Relaxed structures from a DFT study of an O vacancy near the interface of amorphous Al2O3 on bixbyite In2O3(001)

They can include metastable forms and reference structures, such as a clean host or a free molecule. Learned potentials proposed many of the starting structures, and made any amorphous part.

A reaction's end (Al44HIn48O137, charge +1), relaxed in r2SCAN:
230
Lattice="10.1571 0 0 0 10.1571 0 0 0 26.5713" pbc="T T T"
O 6.485 4.063 0.092
O 1.982 4.541 0.305
O 3.88 9.499 0.341
In 2.677 7.799 0.947
In 7.879 2.728 1.1
In 0.083 4.988 1.086
In 7.604 7.773 1.137
In 0.213 9.856 1.061
In 5.294 0.598 1.242
In 5.339 5.463 1.232
In 2.711 2.794 1.252
O 9.313 1.268 2.082
O 1.194 6.46 2.142
O 6.31 9.117 2.129
O 4.211 4.057 2.229
O 4.005 6.815 2.327
O 1.717 9.191 2.411
O 8.738 4.156 2.476
O 6.788 6.356 2.513
O 9.073 8.68 2.467
O 3.67 1.352 2.552
O 6.509 1.768 2.618
O 1.371 3.648 2.69
In 7.823 0.143 3.318
In 2.658 5.264 3.311
In 9.975 2.687 3.682
In 0.476 7.78 3.652
In 5.516 7.779 3.663
In 4.922 2.697 3.764
In 2.665 0.166 3.993
In 7.785 5.24 4.056
O 1.347 1.711 4.836
O 6.443 3.694 4.843
O 9.102 6.823 4.812
O 4.002 8.734 4.765
O 8.741 1.282 4.87
O 3.657 4.154 4.91
O 1.728 6.367 4.885
O 6.79 9.206 4.857
O 6.314 6.452 5.237
O 1.248 9.118 5.214
O 4.102 1.348 5.281
O 9.201 4.045 5.262
In 0.151 0.501 6.221
In 2.688 2.713 6.223
In 7.777 2.707 6.234
In 5.218 4.913 6.244
In 0.153 5.595 6.223
In 2.667 7.785 6.218
In 7.75 7.79 6.212
In 5.228 9.977 6.21
O 6.338 1.372 7.195
O 1.263 4.052 7.206
O 4.099 6.451 7.216
O 9.181 9.126 7.193
O 1.718 1.284 7.586
O 9.114 1.736 7.646
O 6.797 4.139 7.587
O 8.718 6.365 7.577
O 6.409 8.755 7.639
O 3.641 9.209 7.551
O 4.027 3.675 7.68
O 1.329 6.82 7.659
In 7.753 0.175 8.403
In 2.679 5.246 8.422
In 0.501 2.701 8.755
In 5.587 2.73 8.786
In 4.86 7.806 8.759
In 9.924 7.775 8.773
In 2.671 0.158 9.104
In 7.754 5.261 9.123
O 4.032 1.737 9.908
O 9.118 3.66 9.886
O 6.391 6.842 9.895
O 1.307 8.742 9.892
O 6.82 1.31 9.955
O 1.716 4.129 9.978
O 3.631 6.371 9.983
O 8.692 9.214 9.96
O 4.07 9.15 10.337
O 1.255 1.352 10.362
O 6.379 4.091 10.376
O 9.155 6.438 10.387
In 5.224 0.55 11.298
In 2.703 2.693 11.304
In 7.824 2.717 11.31
In 0.141 4.854 11.297
In 5.214 5.644 11.325
In 2.663 7.772 11.279
In 7.677 7.815 11.323
In 0.091 9.989 11.284
O 4.101 4.086 12.192
O 6.258 9.172 12.269
O 9.219 1.362 12.431
O 1.222 6.365 12.359
O 1.632 9.114 12.622
O 6.454 1.836 12.652
O 1.362 3.57 12.735
O 8.851 4.107 12.714
O 6.672 6.46 12.738
O 9.075 8.749 12.672
O 3.696 1.345 12.789
O 3.953 6.916 12.788
In 7.672 0.145 13.441
In 2.669 5.19 13.457
In 4.963 2.842 13.84
In 0.346 7.654 13.762
In 0.013 2.598 14.01
In 2.679 10.123 14.038
In 7.708 5.184 14.052
In 5.385 7.797 14.082
H 6.245 4.237 14.404
O 8.81 6.797 14.841
O 3.623 4.041 14.905
O 6.99 8.924 14.874
O 4.291 9.446 15.037
O 1.352 1.121 15.091
O 8.909 0.875 15.217
O 6.094 1.612 15.284
O 2.241 6.263 15.274
O 8.641 3.526 15.462
O 1.038 8.63 15.484
O 5.158 6.381 15.831
Al 7.702 2.008 15.881
O 1.033 3.493 15.893
Al 8.085 8.092 15.882
Al 0.167 10.153 16.097
Al 4.965 0.495 16.16
Al 3.667 5.336 16.164
Al 1.949 2.115 16.645
Al 9.865 4.347 16.585
O 3.71 1.649 16.745
Al 1.533 7.078 16.715
O 10.076 6.102 17.048
O 9.158 9.006 16.993
O 4.837 4.282 17.23
O 7.25 7.331 17.225
Al 5.992 5.666 17.277
O 7.63 4.871 17.404
O 5.902 9.888 17.411
O 0.759 0.959 17.517
O 7.473 1.98 17.609
O 2.829 6.088 17.663
Al 8.522 6.279 17.976
O 1.362 8.309 18.091
O 2.26 2.986 18.275
Al 4.102 3.023 18.286
O 9.662 3.834 18.325
Al 7.915 3.434 18.472
Al 5.96 8.269 18.463
Al 9.838 8.527 18.576
Al 6.59 0.761 18.711
O 4.27 8.375 18.844
O 5.941 6.387 18.933
Al 0.866 0.871 19.305
O 5.011 1.705 19.315
Al 1.011 3.692 19.307
Al 2.674 8.719 19.268
Al 3.188 5.96 19.432
O 9.04 7.126 19.43
O 7.007 9.306 19.503
O 2.485 0.286 19.716
O 6.783 3.86 19.667
O 4.075 4.317 19.659
O 9.802 9.785 19.752
O 7.685 1.432 20.073
O 1.633 5.091 20.096
O 0.349 2.3 20.226
Al 5.919 5.335 20.433
O 2.325 7.391 20.373
Al 3.991 0.946 20.73
Al 8.223 9.924 20.746
Al 6.489 2.566 20.917
O 4.377 6.235 21.064
Al 8.588 6.864 21.236
Al 3.795 4.075 21.433
O 7.283 5.782 21.504
Al 9.312 2.327 21.631
O 3.151 2.374 21.562
Al 1.653 6.18 21.635
O 5.589 1.204 21.732
O 5.506 3.951 21.787
O 7.921 8.436 21.816
O 3.747 9.516 21.755
O 7.797 3.045 22.04
O 10.04 6.166 22.011
Al 3.96 7.701 22.042
O 9.146 0.617 22.099
O 2.499 4.647 22.497
O 0.171 3.422 22.58
Al 1.854 2.86 22.824
O 2.435 7.309 22.867
O 1.49 0.991 22.962
Al 6.919 4.245 23.069
Al 2.957 0.024 23.182
Al 6.914 8.317 23.337
Al 0.018 0.1 23.437
Al 9.953 4.995 23.414
O 5.192 7.753 23.397
Al 5.739 1.194 23.483
O 0.124 8.581 23.946
O 6.899 10.037 23.997
O 4.121 0.947 24.124
O 6.179 2.755 24.141
O 8.41 4.719 24.132
O 6.125 5.448 24.1
O 7.945 7.411 24.422
O 0.895 5.865 24.548
Al 1.779 7.722 24.531
O 1.725 3.179 24.608
O 2.51 9.371 24.637
O 9.511 1.078 24.816
Al 4.823 6.401 24.83
O 4.121 4.609 25.245
Al 2.345 4.898 25.208
Al 7.47 5.832 25.243
Al 7.932 0.378 25.383
Al 9.446 7.805 25.39
O 3.141 6.829 25.463
Al 0.501 2.289 25.573
Al 5.272 3.289 25.56
Al 3.237 0.495 25.74
O 6.014 6.756 26.251
O 0.882 8.095 26.318
O 8.612 9.171 26.311
O 4.231 2.039 26.431
O 1.61 1.197 26.529
O 6.945 1.212 26.511
O 9.608 3.271 26.54
O 8.791 6.365 26.523

A reaction's end (Al44HIn48O137, charge +1), relaxed in r2SCAN:
230
Lattice="10.1571 0 0 0 10.1571 0 0 0 26.5713" pbc="T T T"
O 6.507 4.068 0.071
O 1.982 4.53 0.294
O 3.888 9.483 0.345
In 2.682 7.786 0.945
In 7.888 2.723 1.093
In 0.092 4.983 1.079
In 7.612 7.763 1.135
In 0.218 9.841 1.055
In 5.3 0.59 1.242
In 2.719 2.792 1.246
In 5.348 5.457 1.231
O 9.325 1.264 2.07
O 1.205 6.457 2.137
O 6.322 9.114 2.12
O 4.221 4.052 2.216
O 4.015 6.812 2.326
O 1.729 9.19 2.405
O 3.682 1.354 2.546
O 8.748 4.154 2.467
O 6.795 6.353 2.506
O 9.083 8.677 2.46
O 6.52 1.769 2.609
O 1.384 3.652 2.683
In 7.84 0.148 3.306
In 2.668 5.268 3.305
In 0.494 7.788 3.644
In 9.987 2.692 3.67
In 5.526 7.786 3.655
In 4.94 2.706 3.755
In 2.675 0.179 3.985
In 7.806 5.252 4.045
O 1.365 1.731 4.827
O 6.46 3.712 4.823
O 9.119 6.836 4.794
O 4.019 8.755 4.751
O 6.804 9.222 4.839
O 8.758 1.294 4.856
O 3.676 4.172 4.895
O 1.748 6.384 4.876
O 9.227 4.06 5.247
O 6.334 6.472 5.223
O 1.264 9.137 5.205
O 4.114 1.369 5.271
In 0.173 0.527 6.212
In 2.705 2.741 6.212
In 7.8 2.729 6.215
In 5.235 4.939 6.226
In 0.177 5.613 6.208
In 2.688 7.81 6.206
In 7.77 7.814 6.192
In 5.25 10.004 6.189
O 6.359 1.402 7.167
O 1.289 4.082 7.204
O 4.119 6.482 7.199
O 9.201 9.152 7.168
O 8.75 6.395 7.545
O 3.66 9.247 7.535
O 1.739 1.318 7.575
O 9.142 1.765 7.634
O 6.823 4.168 7.553
O 1.355 6.848 7.645
O 6.431 8.792 7.612
O 4.046 3.711 7.665
In 7.775 0.207 8.378
In 2.704 5.284 8.421
In 9.957 7.81 8.741
In 4.878 7.854 8.734
In 0.533 2.733 8.753
In 5.614 2.763 8.754
In 2.711 0.215 9.091
In 7.789 5.289 9.08
O 6.429 6.878 9.821
O 6.844 1.347 9.923
O 4.06 1.795 9.888
O 9.152 3.704 9.858
O 1.341 8.791 9.864
O 8.729 9.248 9.927
O 1.74 4.177 9.988
O 3.647 6.444 9.966
O 6.412 4.124 10.334
O 9.192 6.47 10.343
O 4.102 9.212 10.328
O 1.302 1.402 10.364
In 5.245 0.623 11.287
In 2.754 2.756 11.312
In 7.854 2.76 11.264
In 0.16 4.905 11.295
In 5.254 5.698 11.252
In 7.726 7.838 11.264
In 2.679 7.856 11.271
In 0.139 10.006 11.253
O 4.135 4.18 12.137
O 6.294 9.215 12.214
O 1.243 6.444 12.321
O 9.254 1.371 12.356
O 6.536 1.826 12.617
O 6.682 6.529 12.643
O 9.105 8.773 12.632
O 1.656 9.198 12.647
O 8.886 4.119 12.706
O 3.783 1.479 12.794
O 1.425 3.631 12.786
O 3.958 7.016 12.779
In 7.728 0.158 13.402
In 2.723 5.311 13.392
In 5.253 3.079 13.8
In 0.318 7.655 13.778
In 10.133 2.602 13.859
In 5.452 7.972 13.886
In 2.7 0.145 14.009
In 7.507 5.122 14.038
O 3.844 4.315 14.815
O 8.747 6.816 14.784
O 6.983 8.994 14.865
O 4.316 9.541 14.967
O 1.348 1.267 15.149
O 8.934 0.813 15.159
H 4.928 5.588 15.164
O 6.187 1.701 15.319
O 2.016 6.162 15.282
O 1.063 8.665 15.484
O 9.044 3.383 15.594
O 5.423 6.298 15.648
Al 7.833 1.995 15.909
Al 8.041 8.078 15.854
Al 5.036 0.541 16.119
Al 0.155 10.146 16.091
O 1.561 3.731 16.324
Al 3.024 4.883 16.311
Al 10.106 4.364 16.664
Al 1.465 7.137 16.7
O 3.752 1.632 16.793
Al 2.005 2.012 16.795
O 10.017 6.125 17.041
O 9.138 8.989 16.97
O 4.6 4.235 17.228
O 7.199 7.349 17.22
Al 5.857 5.521 17.26
O 7.541 4.807 17.378
O 5.891 9.888 17.407
O 0.733 0.927 17.541
O 7.568 1.926 17.637
O 2.688 6.048 17.687
Al 8.431 6.244 17.922
O 1.318 8.315 18.096
Al 4.101 2.94 18.392
O 9.705 3.858 18.37
Al 5.936 8.231 18.422
O 2.286 2.747 18.533
Al 7.951 3.422 18.463
Al 9.78 8.49 18.566
Al 6.615 0.714 18.718
O 4.224 8.283 18.767
O 5.856 6.303 18.878
Al 0.862 0.827 19.343
Al 2.65 8.672 19.261
O 5.028 1.655 19.36
Al 1.015 3.618 19.415
Al 3.191 5.954 19.442
O 8.979 7.073 19.398
O 6.981 9.241 19.499
O 6.777 3.791 19.649
O 4.102 4.301 19.686
O 2.477 0.219 19.753
O 9.778 9.736 19.762
O 7.658 1.355 20.112
O 1.678 5.02 20.157
O 0.285 2.233 20.266
Al 5.888 5.272 20.41
O 2.292 7.35 20.362
Al 3.979 0.906 20.764
Al 8.206 9.867 20.762
Al 6.474 2.51 20.92
O 4.369 6.223 21.073
Al 8.567 6.815 21.209
Al 3.777 4.056 21.46
O 7.262 5.733 21.465
O 3.132 2.352 21.57
Al 9.287 2.271 21.676
Al 1.649 6.157 21.652
O 5.565 1.17 21.762
O 5.494 3.913 21.787
O 7.904 8.382 21.82
O 3.75 9.476 21.777
O 7.777 3.005 22.047
O 10.026 6.129 21.997
O 9.126 0.559 22.129
Al 3.97 7.671 22.074
O 0.163 3.386 22.594
O 2.504 4.623 22.555
Al 1.848 2.824 22.845
O 2.429 7.291 22.872
O 1.485 0.953 22.966
Al 6.902 4.214 23.065
Al 2.95 10.141 23.2
Al 9.938 4.969 23.412
O 5.192 7.728 23.421
Al 6.916 8.283 23.352
Al 0.018 0.059 23.453
Al 5.731 1.162 23.506
O 0.121 8.54 23.951
O 6.895 10.005 24.01
O 4.11 0.915 24.137
O 6.171 2.728 24.147
O 8.396 4.686 24.126
O 6.117 5.422 24.095
O 7.943 7.371 24.43
O 0.883 5.837 24.544
Al 1.77 7.694 24.542
O 1.73 3.14 24.621
O 2.496 9.345 24.657
O 9.516 1.048 24.827
Al 4.821 6.376 24.837
Al 2.345 4.87 25.192
O 4.123 4.589 25.255
Al 7.46 5.788 25.254
Al 7.933 0.354 25.389
Al 9.441 7.768 25.395
O 3.137 6.805 25.46
Al 0.501 2.264 25.583
Al 5.277 3.275 25.564
Al 3.234 0.476 25.751
O 6.011 6.74 26.248
O 0.878 8.064 26.322
O 8.612 9.145 26.308
O 4.237 2.025 26.433
O 1.613 1.177 26.539
O 6.952 1.202 26.509
O 9.612 3.262 26.534
O 8.789 6.337 26.529

A reaction's end (Al44HIn48O137, charge +1), relaxed in HSE06:
230
Lattice="10.1571 0 0 0 10.1571 0 0 0 26.5713" pbc="T T T"
O 6.441 4.02 0.146
O 1.962 4.512 0.299
O 3.87 9.506 0.357
In 2.676 7.803 0.956
In 7.871 2.716 1.112
In 0.083 4.971 1.098
In 0.211 9.858 1.08
In 5.291 0.591 1.25
In 7.616 7.772 1.153
In 2.715 2.793 1.263
In 5.348 5.46 1.252
O 9.309 1.264 2.099
O 6.314 9.11 2.134
O 4.2 4.064 2.245
O 1.188 6.447 2.151
O 4.004 6.812 2.327
O 1.712 9.187 2.422
O 8.737 4.149 2.485
O 6.792 6.358 2.522
O 9.075 8.682 2.482
O 3.67 1.353 2.563
O 6.5 1.752 2.629
O 1.372 3.643 2.699
In 7.822 0.144 3.328
In 2.654 5.26 3.319
In 9.978 2.684 3.69
In 0.479 7.774 3.657
In 5.52 7.781 3.668
In 4.921 2.698 3.769
In 2.667 0.166 4
In 7.79 5.239 4.063
O 1.351 1.709 4.845
O 6.444 3.696 4.846
O 9.107 6.819 4.819
O 4.008 8.737 4.768
O 8.747 1.285 4.874
O 3.662 4.152 4.919
O 1.73 6.369 4.888
O 6.791 9.204 4.862
O 6.32 6.453 5.238
O 1.254 9.119 5.216
O 4.105 1.349 5.286
O 9.202 4.048 5.265
In 0.156 0.503 6.223
In 2.693 2.714 6.228
In 7.781 2.71 6.235
In 5.221 4.916 6.244
In 0.157 5.596 6.227
In 2.671 7.787 6.219
In 7.754 7.792 6.214
In 5.233 9.981 6.212
O 6.348 1.375 7.195
O 1.271 4.056 7.211
O 4.101 6.454 7.218
O 9.183 9.131 7.191
O 1.721 1.29 7.591
O 9.122 1.739 7.643
O 6.802 4.142 7.586
O 8.726 6.373 7.58
O 6.412 8.763 7.636
O 3.647 9.21 7.552
O 4.034 3.683 7.682
O 1.333 6.821 7.657
In 7.76 0.181 8.398
In 2.685 5.253 8.422
In 0.506 2.705 8.754
In 5.596 2.738 8.782
In 4.864 7.812 8.755
In 9.932 7.782 8.77
In 2.679 0.165 9.104
In 7.761 5.266 9.121
O 6.828 1.324 9.946
O 4.042 1.745 9.908
O 9.129 3.666 9.888
O 6.394 6.847 9.888
O 1.314 8.749 9.892
O 8.706 9.222 9.95
O 1.718 4.136 9.976
O 3.636 6.385 9.981
O 4.075 9.162 10.33
O 1.267 1.357 10.358
O 6.39 4.101 10.369
O 9.158 6.441 10.379
In 5.237 0.562 11.286
In 2.71 2.707 11.297
In 7.83 2.724 11.305
In 0.149 4.863 11.294
In 5.221 5.654 11.316
In 2.674 7.785 11.277
In 7.681 7.825 11.308
In 0.1 9.996 11.276
O 4.105 4.102 12.18
O 6.285 9.195 12.241
O 9.227 1.365 12.43
O 1.228 6.371 12.364
O 6.466 1.845 12.647
O 1.645 9.126 12.62
O 1.368 3.576 12.734
O 8.86 4.114 12.703
O 6.67 6.473 12.724
O 9.086 8.754 12.651
O 3.71 1.365 12.775
O 3.959 6.929 12.785
In 7.684 0.142 13.429
In 2.678 5.198 13.453
In 0.345 7.667 13.748
In 4.978 2.854 13.825
In 0.02 2.599 14.007
In 7.72 5.197 14.024
In 2.692 10.153 14.015
In 5.38 7.793 14.091
H 6.269 4.259 14.411
O 8.81 6.801 14.82
O 3.651 4.057 14.883
O 6.992 8.913 14.852
O 4.294 9.468 15.014
O 1.35 1.106 15.084
O 8.904 0.863 15.212
O 6.093 1.627 15.284
O 2.244 6.247 15.278
O 8.652 3.513 15.458
O 1.024 8.608 15.478
O 5.151 6.385 15.835
Al 7.706 2.002 15.882
O 1.035 3.474 15.895
Al 8.082 8.085 15.87
Al 0.167 10.137 16.09
Al 4.964 0.506 16.155
Al 3.664 5.335 16.161
Al 1.943 2.099 16.65
Al 9.868 4.33 16.586
O 3.706 1.652 16.743
Al 1.524 7.065 16.71
O 10.065 6.088 17.034
O 9.154 8.993 16.984
O 4.823 4.284 17.232
O 7.245 7.328 17.215
Al 5.981 5.665 17.278
O 7.619 4.867 17.402
O 5.89 9.892 17.41
O 0.761 0.94 17.51
O 7.471 1.976 17.611
O 2.821 6.083 17.664
Al 8.514 6.276 17.963
O 1.356 8.297 18.087
O 2.251 2.968 18.282
Al 4.093 3.02 18.287
O 9.655 3.832 18.326
Al 7.905 3.435 18.467
Al 5.953 8.268 18.462
Al 9.832 8.52 18.566
Al 6.579 0.762 18.714
O 4.266 8.368 18.845
O 5.943 6.386 18.931
Al 0.863 0.862 19.299
O 4.999 1.702 19.317
Al 1.004 3.683 19.31
Al 2.67 8.707 19.265
Al 3.183 5.954 19.431
O 9.033 7.12 19.418
O 7.001 9.307 19.495
O 2.477 0.272 19.719
O 6.781 3.853 19.67
O 4.073 4.313 19.657
O 9.795 9.779 19.74
O 7.673 1.425 20.083
O 1.634 5.079 20.095
O 0.336 2.289 20.218
Al 5.914 5.329 20.432
O 2.322 7.381 20.37
Al 3.979 0.946 20.736
Al 8.222 9.918 20.739
Al 6.48 2.564 20.922
O 4.366 6.226 21.062
Al 8.583 6.86 21.228
Al 3.787 4.075 21.428
O 7.281 5.779 21.497
Al 9.301 2.317 21.627
O 3.139 2.374 21.561
Al 1.656 6.173 21.633
O 5.572 1.21 21.738
O 5.501 3.953 21.788
O 7.914 8.432 21.809
O 3.741 9.514 21.762
O 10.04 6.166 22.001
Al 3.956 7.695 22.044
O 9.151 0.607 22.095
O 7.786 3.034 22.05
O 2.491 4.641 22.494
O 0.161 3.42 22.566
Al 1.842 2.858 22.821
O 2.434 7.304 22.867
O 1.489 0.989 22.972
Al 6.915 4.242 23.075
Al 2.957 0.023 23.191
Al 6.908 8.326 23.333
Al 0.017 0.103 23.444
Al 9.958 4.996 23.405
O 5.195 7.745 23.392
Al 5.731 1.201 23.489
O 0.131 8.586 23.959
O 6.893 10.044 23.998
O 4.117 0.945 24.135
O 8.412 4.74 24.123
O 6.129 5.447 24.11
O 6.169 2.758 24.154
O 7.945 7.442 24.426
O 0.9 5.864 24.541
Al 1.783 7.718 24.534
O 1.7 3.181 24.602
O 2.515 9.366 24.643
O 9.504 1.078 24.819
Al 4.819 6.385 24.842
O 4.111 4.604 25.238
Al 2.335 4.888 25.208
Al 7.479 5.87 25.223
Al 7.928 0.374 25.389
Al 9.453 7.821 25.403
O 3.141 6.825 25.475
Al 0.493 2.29 25.583
Al 5.258 3.284 25.574
Al 3.229 0.494 25.75
O 6.017 6.734 26.258
O 0.887 8.101 26.331
O 8.618 9.178 26.328
O 4.217 2.032 26.441
O 1.599 1.198 26.539
O 6.945 1.197 26.525
O 8.79 6.378 26.523
O 9.593 3.263 26.554

A reaction's end (Al44HIn48O137, charge +1), relaxed in HSE06:
230
Lattice="10.1571 0 0 0 10.1571 0 0 0 26.5713" pbc="T T T"
O 6.459 4.02 0.13
O 1.963 4.5 0.288
O 3.876 9.489 0.363
In 2.68 7.788 0.954
In 7.879 2.709 1.105
In 0.09 4.966 1.088
In 0.217 9.842 1.074
In 5.297 0.583 1.249
In 7.624 7.763 1.15
In 2.722 2.79 1.258
In 5.357 5.453 1.25
O 9.32 1.259 2.088
O 1.199 6.443 2.145
O 6.325 9.106 2.125
O 4.209 4.059 2.232
O 4.014 6.808 2.327
O 1.722 9.184 2.416
O 8.747 4.147 2.474
O 6.799 6.355 2.514
O 9.084 8.679 2.474
O 3.681 1.355 2.557
O 6.51 1.752 2.621
O 1.385 3.645 2.692
In 7.837 0.148 3.316
In 2.663 5.264 3.311
In 0.496 7.781 3.648
In 9.989 2.69 3.677
In 5.528 7.788 3.659
In 4.937 2.707 3.76
In 2.676 0.178 3.992
In 7.808 5.25 4.051
O 1.367 1.727 4.836
O 6.459 3.714 4.825
O 9.122 6.831 4.8
O 4.023 8.757 4.755
O 6.804 9.22 4.844
O 8.762 1.298 4.86
O 3.678 4.17 4.904
O 1.748 6.386 4.879
O 6.337 6.473 5.225
O 1.269 9.137 5.207
O 4.116 1.37 5.275
O 9.226 4.063 5.25
In 0.176 0.529 6.214
In 2.708 2.742 6.217
In 7.802 2.731 6.215
In 5.235 4.942 6.226
In 0.178 5.614 6.212
In 2.69 7.811 6.207
In 7.772 7.815 6.194
In 5.252 10.007 6.191
O 6.367 1.404 7.166
O 1.294 4.086 7.208
O 4.118 6.484 7.2
O 9.201 9.156 7.168
O 8.755 6.402 7.547
O 3.664 9.247 7.536
O 1.741 1.323 7.579
O 9.147 1.767 7.631
O 6.824 4.17 7.551
O 1.356 6.849 7.642
O 6.432 8.8 7.61
O 4.051 3.72 7.665
In 7.779 0.213 8.374
In 2.707 5.29 8.419
In 5.619 2.769 8.748
In 9.962 7.816 8.738
In 4.879 7.86 8.73
In 0.535 2.737 8.751
In 2.716 0.222 9.091
In 7.793 5.293 9.076
O 6.429 6.882 9.813
O 6.848 1.359 9.915
O 4.066 1.802 9.883
O 9.158 3.71 9.858
O 1.343 8.796 9.865
O 8.738 9.255 9.918
O 1.74 4.184 9.985
O 3.65 6.455 9.964
O 6.418 4.133 10.325
O 9.193 6.475 10.335
O 4.103 9.222 10.322
O 1.309 1.409 10.357
In 5.255 5.703 11.242
In 7.726 7.849 11.248
In 0.146 10.016 11.246
In 5.251 0.636 11.279
In 2.761 2.77 11.306
In 7.855 2.768 11.259
In 0.166 4.915 11.29
In 2.685 7.867 11.27
O 4.135 4.199 12.133
O 6.304 9.232 12.2
O 1.246 6.448 12.331
O 9.259 1.377 12.357
O 6.543 1.83 12.611
O 6.676 6.547 12.621
O 9.108 8.782 12.612
O 1.663 9.213 12.641
O 8.895 4.127 12.691
O 3.788 1.489 12.764
O 1.428 3.636 12.781
O 3.957 7.03 12.779
In 7.735 0.161 13.395
In 2.73 5.316 13.399
In 10.133 2.613 13.848
In 5.287 3.11 13.799
In 0.309 7.669 13.763
In 5.453 7.99 13.865
In 2.712 0.174 13.983
In 7.509 5.139 14.006
O 3.846 4.309 14.81
O 8.745 6.818 14.764
O 6.989 8.985 14.844
O 4.322 9.569 14.941
O 1.352 1.255 15.137
O 8.933 0.802 15.156
H 4.933 5.583 15.175
O 6.193 1.712 15.319
O 2.025 6.146 15.29
O 1.048 8.641 15.474
O 9.055 3.369 15.589
O 5.422 6.289 15.658
Al 8.04 8.072 15.844
Al 7.841 1.985 15.912
Al 5.039 0.551 16.113
Al 0.159 10.132 16.082
O 1.56 3.72 16.33
Al 3.024 4.874 16.311
Al 10.104 4.351 16.669
Al 1.457 7.119 16.697
O 3.753 1.634 16.794
Al 2.005 2.002 16.791
O 10.006 6.112 17.03
O 9.139 8.979 16.959
O 4.591 4.229 17.231
O 7.198 7.351 17.215
Al 5.849 5.513 17.265
O 7.537 4.803 17.379
O 5.885 9.893 17.404
O 0.742 0.91 17.53
O 7.568 1.924 17.64
O 2.68 6.035 17.69
Al 8.423 6.243 17.917
O 1.318 8.302 18.09
Al 4.093 2.93 18.392
O 9.701 3.853 18.372
Al 5.936 8.23 18.418
O 2.278 2.727 18.537
Al 7.946 3.42 18.462
Al 9.78 8.486 18.555
Al 6.608 0.714 18.721
O 4.227 8.275 18.765
O 5.865 6.298 18.877
Al 0.868 0.82 19.333
Al 2.652 8.658 19.255
O 5.021 1.65 19.364
Al 1.013 3.607 19.415
Al 3.186 5.941 19.442
O 8.978 7.071 19.39
O 6.98 9.243 19.491
O 6.779 3.783 19.654
O 4.101 4.292 19.685
O 9.777 9.733 19.747
O 2.476 0.202 19.753
O 7.651 1.349 20.12
O 1.681 5.006 20.158
O 0.278 2.223 20.258
Al 5.888 5.266 20.41
O 2.293 7.338 20.359
Al 3.971 0.904 20.77
Al 8.211 9.861 20.752
Al 6.467 2.508 20.926
O 4.361 6.211 21.071
Al 8.565 6.811 21.202
Al 3.772 4.052 21.455
O 7.263 5.731 21.458
O 3.124 2.349 21.571
Al 9.278 2.261 21.669
Al 1.655 6.148 21.651
O 5.552 1.174 21.769
O 5.491 3.913 21.79
O 7.9 8.379 21.812
O 3.746 9.472 21.785
O 10.029 6.128 21.989
O 9.135 0.549 22.123
O 7.768 2.993 22.059
Al 3.968 7.663 22.074
O 0.155 3.382 22.58
O 2.498 4.614 22.551
Al 1.837 2.821 22.842
O 2.431 7.283 22.872
O 1.487 0.95 22.977
Al 6.899 4.205 23.075
Al 2.952 10.14 23.208
Al 6.912 8.292 23.345
Al 9.946 4.968 23.403
O 5.196 7.717 23.415
Al 0.019 0.061 23.458
Al 5.725 1.168 23.511
O 0.13 8.546 23.964
O 6.89 10.011 24.012
O 4.108 0.913 24.149
O 8.401 4.707 24.119
O 6.123 5.419 24.107
O 6.163 2.729 24.162
O 7.946 7.403 24.433
O 0.89 5.835 24.539
Al 1.777 7.688 24.545
O 1.706 3.141 24.615
O 2.504 9.339 24.662
O 9.509 1.047 24.829
Al 4.819 6.359 24.848
O 4.113 4.583 25.247
Al 2.335 4.86 25.192
Al 7.472 5.829 25.231
Al 7.93 0.35 25.394
Al 9.45 7.785 25.406
O 3.139 6.801 25.472
Al 0.493 2.264 25.592
Al 5.262 3.269 25.579
Al 3.226 0.474 25.761
O 6.016 6.717 26.254
O 0.884 8.07 26.335
O 8.619 9.151 26.325
O 4.223 2.017 26.444
O 1.602 1.176 26.549
O 6.952 1.184 26.525
O 9.597 3.251 26.548
O 8.789 6.349 26.527
